Relaxed surfaces of TaMg2N3 (C2/m)

Miller indices refer to the conventional cell with roughly a = 5.3 Å, b = 9.2 Å, c = 5.4 Å, beta = 109.4°. A slab's termination, or an adsorbate's site, needn't be the most stable one. Unless it was free, the lattice is the bulk crystal's, which may come from another functional.

A (10-1) slab with H added as an adsorbate (1 H, 16 Mg, 24 N and 8 Ta atoms), relaxed in RPBE with the first 24 atoms held:
49
Lattice="6.2533 0 0 0 9.3729 0 0 0 21.7365" pbc="T T F"
N 1.412 0 6.171
N 4.787 3.021 6.178
Mg 3.292 4.686 6.23
N 4.787 6.352 6.178
N 4.79 0 6.3
Mg 3.128 1.526 6.271
Mg 6.246 4.686 6.282
Mg 3.128 7.846 6.271
Ta 6.18 1.584 6.439
N 1.518 3.026 6.398
N 1.518 6.347 6.398
Ta 6.18 7.789 6.439
N 0.028 1.618 8.416
Ta 1.644 3.14 8.445
Ta 1.644 6.233 8.445
N 0.028 7.755 8.416
Mg 1.57 0 8.467
Mg 4.599 0 8.543
Mg 4.714 3.164 8.51
N 0.136 4.686 8.548
N 3.055 4.686 8.472
Mg 4.714 6.209 8.51
N 3.076 1.645 8.607
N 3.076 7.728 8.607
Mg 6.223 1.511 10.611
N 1.605 6.321 10.632
N 4.597 0.013 10.704
N 1.573 3.028 10.651
Mg 0.072 4.684 10.687
Mg 3.082 4.698 10.713
Ta 3.045 7.853 10.738
Mg 6.234 7.853 10.692
Ta 3.037 1.499 10.779
N 4.664 6.304 10.814
N 1.576 9.371 10.786
N 4.665 3.08 10.854
Ta 4.596 3.231 12.787
Ta 4.761 6.331 12.769
N 3.177 1.638 12.853
Mg 1.504 3.136 12.909
Mg 1.546 6.199 12.913
N 3.167 7.705 12.85
Mg 4.687 9.366 12.942
N 3.215 4.658 13.028
N 6.115 4.666 12.963
N 6.167 7.699 13.046
Mg 1.464 9.29 12.986
N 6.179 1.618 13.334
H 6.203 1.6 14.369

A (10-1) slab (16 Mg, 24 N and 8 Ta atoms), relaxed in RPBE with the first 24 atoms held:
48
Lattice="6.2533 0 0 0 9.3729 0 0 0 21.7365" pbc="T T F"
N 1.412 0 6.171
N 4.787 3.021 6.178
Mg 3.292 4.686 6.23
N 4.787 6.352 6.178
N 4.79 0 6.3
Mg 3.128 1.526 6.271
Mg 6.246 4.686 6.282
Mg 3.128 7.846 6.271
Ta 6.18 1.584 6.439
N 1.518 3.026 6.398
N 1.518 6.347 6.398
Ta 6.18 7.789 6.439
N 0.028 1.618 8.416
Ta 1.644 3.14 8.445
Ta 1.644 6.233 8.445
N 0.028 7.755 8.416
Mg 1.57 0 8.467
Mg 4.599 0 8.543
Mg 4.714 3.164 8.51
N 0.136 4.686 8.548
N 3.055 4.686 8.472
Mg 4.714 6.209 8.51
N 3.076 1.645 8.607
N 3.076 7.728 8.607
N 1.599 3.042 10.63
N 1.598 6.331 10.629
N 4.538 -0.001 10.689
Mg 6.214 1.522 10.728
Mg 0.075 4.686 10.694
Mg 6.213 7.85 10.727
Ta 3.031 1.55 10.796
N 4.646 3.069 10.821
Mg 3.104 4.687 10.769
N 4.645 6.305 10.82
Ta 3.029 7.829 10.787
N 1.619 9.372 10.766
N 3.156 1.659 12.838
Ta 4.752 3.109 12.799
Ta 4.741 6.276 12.796
N 3.156 7.711 12.839
N 6.137 4.685 12.936
Mg 4.682 0.002 12.956
Mg 1.548 3.158 12.967
Mg 1.543 6.212 12.964
Mg 1.382 9.371 13.008
N 6.14 1.665 13.06
N 3.263 4.685 13.066
N 6.141 7.706 13.058

A (131) slab with H added as an adsorbate (1 H, 16 Mg, 24 N and 8 Ta atoms), relaxed in RPBE with the first 24 atoms held:
49
Lattice="6.9947 0 0 -2.8265 8.4084 0 0 0 21.7096" pbc="T T F"
N 1.079 0.2 6.174
Mg 0.415 2.452 6.236
N 2.541 3.21 6.215
N -0.513 4.624 6.185
Mg 3.097 1.08 6.273
Mg 1.693 5.215 6.294
N 3.932 5.899 6.267
Mg 3.16 8.009 6.25
N 5.23 1.866 6.388
Ta 4.46 3.906 6.429
Ta -1.088 6.714 6.44
N 0.942 7.287 6.383
Ta 5.301 1.727 8.408
N 4.544 3.8 8.407
Mg -0.34 4.535 8.447
N -1.046 6.698 8.428
Mg 1.075 0.38 8.49
N 3.273 0.985 8.533
Mg 2.388 3.123 8.481
Mg 3.814 5.97 8.543
Ta 1.097 7.407 8.505
N 3.023 8.114 8.491
N 0.278 2.379 8.572
N 1.724 5.354 8.602
Mg 4.494 3.831 10.617
N 1.016 7.266 10.633
Mg 3.188 1.102 10.703
N 5.283 1.832 10.672
N 2.329 3.225 10.698
Ta 1.639 5.236 10.7
Mg -1.079 6.648 10.663
Mg 3.072 8.116 10.717
N 1.033 0.413 10.789
Ta 0.28 2.502 10.758
N -0.324 4.514 10.751
N 3.796 5.919 10.815
Ta 1.153 0.38 12.755
N 0.336 2.33 12.849
Ta 3.763 6.096 12.774
Mg 5.173 1.698 12.914
Mg 2.435 3.156 12.92
N 1.793 5.31 12.873
Mg 0.974 7.365 12.89
N 3.037 0.995 12.982
Mg -0.396 4.603 12.962
N -1.229 6.723 12.98
N 3.191 7.992 12.994
N 4.497 3.957 13.288
H 4.477 3.874 14.32

A (131) slab (16 Mg, 24 N and 8 Ta atoms), relaxed in RPBE with the first 24 atoms held:
48
Lattice="6.9947 0 0 -2.8265 8.4084 0 0 0 21.7096" pbc="T T F"
N 1.079 0.2 6.174
Mg 0.415 2.452 6.236
N 2.541 3.21 6.215
N -0.513 4.624 6.185
Mg 3.097 1.08 6.273
Mg 1.693 5.215 6.294
N 3.932 5.899 6.267
Mg 3.16 8.009 6.25
N 5.23 1.866 6.388
Ta 4.46 3.906 6.429
Ta -1.088 6.714 6.44
N 0.942 7.287 6.383
Ta 5.301 1.727 8.408
N 4.544 3.8 8.407
Mg -0.34 4.535 8.447
N -1.046 6.698 8.428
Mg 1.075 0.38 8.49
N 3.273 0.985 8.533
Mg 2.388 3.123 8.481
Mg 3.814 5.97 8.543
Ta 1.097 7.407 8.505
N 3.023 8.114 8.491
N 0.278 2.379 8.572
N 1.724 5.354 8.602
N 5.287 1.843 10.638
N 1.014 7.277 10.608
Mg 3.178 1.098 10.729
N 2.292 3.237 10.676
Mg 4.491 3.841 10.72
N -0.284 4.517 10.718
Ta 1.642 5.225 10.706
Mg -1.075 6.66 10.667
N 1.021 0.422 10.803
Ta 0.264 2.495 10.801
N 3.784 5.933 10.782
Mg 3.079 8.095 10.763
Ta 1.106 0.315 12.782
N 0.334 2.356 12.823
N 1.796 5.343 12.825
Ta 3.827 5.916 12.769
Mg 2.468 3.142 12.937
N -1.193 6.731 12.944
Mg 1.044 7.415 12.918
N 3.024 1.012 12.994
Mg 5.149 1.769 12.974
N 4.486 4.021 13.036
Mg -0.422 4.62 12.961
N 3.252 8.005 13.025
